Computed properties of CsRbInBr5 (Pmmm)

CsRbInBr5 was modelled from Cs2InCl5 (P4/mmm; itself a constructed crystal) by replacing Cl by Br, then replacing 50% of the Cs by Rb in an ordered pattern.

Method
Structure relaxed by HSE06 in our DFT code. Also run on that structure: the hybrid DD-r2SCANH+SOC (our DFT code). Relaxed separately: r2SCAN (our DFT code) and the machine-learned potential SevenNet-l3i5.

Computing times, on virtual CPUs of a shared AMD EPYC server
Method | k-points | One run
HSE06 (our DFT code) | 3×3×5 | 51 s on 2 CPUs
HSE06 (VASP) | 2×2×3 | not given
r2SCAN (our DFT code) | 3×3×5 | 45 s on 1 CPU
SCAN (GPAW) | 3×3×5 | not given
DD-r2SCANH+SOC (our DFT code) | 2×2×3 | 6.1 min on 2 CPUs
SevenNet-l3i5 | n/a | under 1 s on 1 CPU
One run is the wall time to compute the 8-atom cell from scratch, at fixed geometry with those k-points, plus any analysis of its bands, orbitals and charges, which differs between methods. One run of DD-r2SCANH+SOC (our DFT code) leaves out the run for its permittivity. Semilocal runs correct the energies, forces and stresses of HSE06 (VASP) for a coarse k-mesh, and a single run's time leaves them out.

A machine-learned potential finds that this structure, once disturbed, distorts and gains at least 15 meV per atom. The formation energy's elemental references include the Br2 molecule. DD-r2SCANH is a dielectric-dependent global hybrid on r2SCAN, whose share of exact exchange is 1/ε∞. By the cell's electronic permittivity in r2SCAN, 1/ε∞ is 36.1%.

Properties
Property | Method and value
Band gap (eV) | HSE06 gives 3.01, r2SCAN gives 2.25, DD-r2SCANH+SOC gives 4.71
Formation energy (eV/atom) | HSE06 gives −1.517, r2SCAN gives −1.666, SevenNet-l3i5 gives −1.432
Volume per atom (Å³) | HSE06 gives 41.61, r2SCAN gives 40.46, SevenNet-l3i5 gives 42.94
Harmonic-mean electron mass (m_e) | r2SCAN gives 0.507

In HSE06 the gap is nearly direct; the conduction edge is mainly In s and Br p. PBEsol+D3(BJ) in the program VASP disagrees on the volume per atom, giving 36.30 Å³.

Stability
At 0 K, HSE06 finds no imaginary vibration at the zone centre, though PBEsol in our DFT code finds almost no stiffness against one strain.

Structure
The crystal is orthorhombic, Pmmm (No. 47), with a = 5.487 Å, b = 7.699 Å, c = 7.879 Å. Its sites are Br 1b (1/2, 0, 0), 4u (0, 0.244, 0.237); In 1a (0, 0, 0); Rb 1f (1/2, 1/2, 0); Cs 1d (1/2, 0, 1/2). In has 6 Br at 2.65 to 2.74 Å.